Relaxed point defects in InPS4 (I-4)

Each is one defect in a periodic cell, named by the atoms that it adds and removes. Nearby atoms may have rearranged, and its site needn't be the most stable one. Unless it was free, the lattice is the bulk crystal's, which may come from another functional.

One interstitial H atom (HIn8P8S32, charge +1), loosely relaxed in r2SCAN:
49
Lattice="-11.5034 0 0 0 -11.5034 0 -5.7517 -5.7517 9.0516" pbc="T T T"
In -5.754 -5.757 0.025
In -5.792 -0.014 0.015
S -10.221 -7.561 1.13
S -1.338 -4 1.146
S -1.357 -9.859 1.243
S -7.096 -9.717 1.173
S -4.417 -7.506 1.219
S -7.085 -3.982 1.16
S -10.173 -1.764 1.173
S -4.434 -1.74 1.196
P -11.582 -8.619 2.187
P -11.506 -2.894 2.235
P -5.761 -8.626 2.271
P -5.758 -2.876 2.258
S -10.161 -9.931 3.197
S -12.632 -13.073 3.312
S -6.882 -13.057 3.34
S -6.867 -7.273 3.345
S -10.395 -4.23 3.31
S -4.646 -4.214 3.333
S -4.678 -9.98 3.358
S -12.58 -7.38 3.416
H -10.976 -10.488 4.104
In -8.643 -2.894 4.484
In -2.875 -2.902 4.505
In -2.956 -8.65 4.56
In -8.452 -8.541 4.757
S -9.969 -12.634 5.69
S -4.163 -12.599 5.666
S -7.268 -10.465 5.726
S -9.992 -6.876 5.714
S -4.227 -6.829 5.676
S -13.046 -4.634 5.718
S -7.338 -4.633 5.723
S -13.041 -10.308 5.766
P -8.641 -11.552 6.806
P -14.344 -11.528 6.79
P -14.387 -5.744 6.781
P -8.674 -5.729 6.803
S -15.52 -15.916 7.849
S -13.218 -12.86 7.843
S -9.8 -15.921 7.872
S -7.519 -12.889 7.869
S -15.466 -10.21 7.887
S -9.735 -10.202 7.869
S -13.301 -7.085 7.872
S -7.563 -7.091 7.861
In -5.778 -11.498 8.995
In -5.742 -5.803 8.977

One interstitial H atom (HIn8P8S32, charge -1), loosely relaxed in r2SCAN:
49
Lattice="-11.5034 0 0 0 -11.5034 0 -5.7517 -5.7517 9.0516" pbc="T T T"
In -5.879 -0.151 0
In -0.046 -0.01 0
In -5.527 -5.645 0.11
S -1.357 -9.723 1.148
S -10.19 -7.528 1.174
S -7.034 -3.975 1.242
S -1.288 -3.978 1.161
S -4.433 -1.788 1.247
S -10.19 -1.703 1.255
S -7.295 -10.212 1.356
S -3.869 -6.829 1.44
H -3.125 -5.717 1.603
P -5.829 -8.853 1.988
P -11.518 -8.643 2.258
P -11.5 -2.867 2.301
P -5.761 -2.852 2.368
S -6.921 -7.404 3.047
S -10.422 -9.968 3.346
S -12.653 -13.065 3.374
S -6.893 -13.032 3.426
S -4.731 -10.057 3.358
S -12.597 -7.335 3.389
S -10.388 -4.199 3.377
S -4.692 -4.14 3.543
In -2.983 -8.694 4.358
In -8.582 -8.584 4.385
In -14.36 -14.377 4.639
In -8.639 -14.362 4.583
S -7.259 -10.332 5.597
S -4.249 -6.907 5.616
S -9.947 -12.56 5.689
S -13.061 -10.341 5.698
S -9.945 -6.86 5.665
S -13.065 -4.697 5.735
S -7.351 -4.601 5.826
S -4.107 -12.676 5.943
P -8.587 -11.405 6.71
P -14.423 -5.858 6.743
P -8.701 -5.758 6.831
P -14.254 -11.469 6.895
S -7.441 -12.761 7.731
S -9.699 -10.037 7.722
S -15.523 -16.02 7.832
S -13.31 -7.235 7.76
S -9.883 -15.99 7.927
S -7.573 -7.089 7.91
S -13.047 -12.741 7.967
S -15.399 -10.162 7.983
In -17.22 -11.509 9.019

One interstitial H atom (HIn8P8S32, atomic moments summing to 0.6 μB), loosely relaxed in r2SCAN:
49
Lattice="-11.5034 0 0 0 -11.5034 0 -5.7517 -5.7517 9.0516" pbc="T T T"
In -0.008 -11.506 0.008
In -5.785 -0.113 0.013
S -1.322 -9.724 1.166
S -10.168 -7.503 1.184
S -4.009 -6.91 1.244
S -7.021 -4.004 1.18
S -1.311 -4.015 1.17
S -10.18 -1.751 1.203
S -4.387 -1.805 1.223
S -7.162 -9.984 1.271
P -5.782 -8.795 2.23
H -4.218 -6.026 2.248
P -11.494 -8.623 2.263
P -11.497 -2.895 2.264
P -5.744 -2.876 2.301
S -6.839 -7.357 3.246
S -12.624 -13.076 3.344
S -6.885 -13.044 3.331
S -10.379 -9.945 3.347
S -10.374 -4.225 3.338
S -4.591 -10.043 3.363
S -12.599 -7.308 3.369
S -4.698 -4.166 3.515
In -2.865 -8.673 4.503
In -8.605 -8.581 4.49
In -8.627 -2.877 4.52
In -14.321 -14.402 4.589
S -9.91 -12.557 5.632
S -7.212 -10.343 5.585
S -13.013 -10.392 5.716
S -4.198 -6.896 5.668
S -9.935 -6.807 5.677
S -13.025 -4.685 5.74
S -4.133 -12.676 5.812
S -7.312 -4.571 5.804
P -8.55 -11.426 6.669
P -14.3 -11.516 6.833
P -14.374 -5.814 6.786
P -8.652 -5.718 6.83
S -9.673 -10.023 7.642
S -7.455 -12.782 7.736
S -13.277 -7.178 7.842
S -15.485 -15.979 7.859
S -9.832 -15.941 7.917
S -13.111 -12.804 7.901
S -15.421 -10.191 7.912
S -7.544 -7.063 7.9
In -11.359 -11.346 8.918
In -17.233 -11.511 9.02
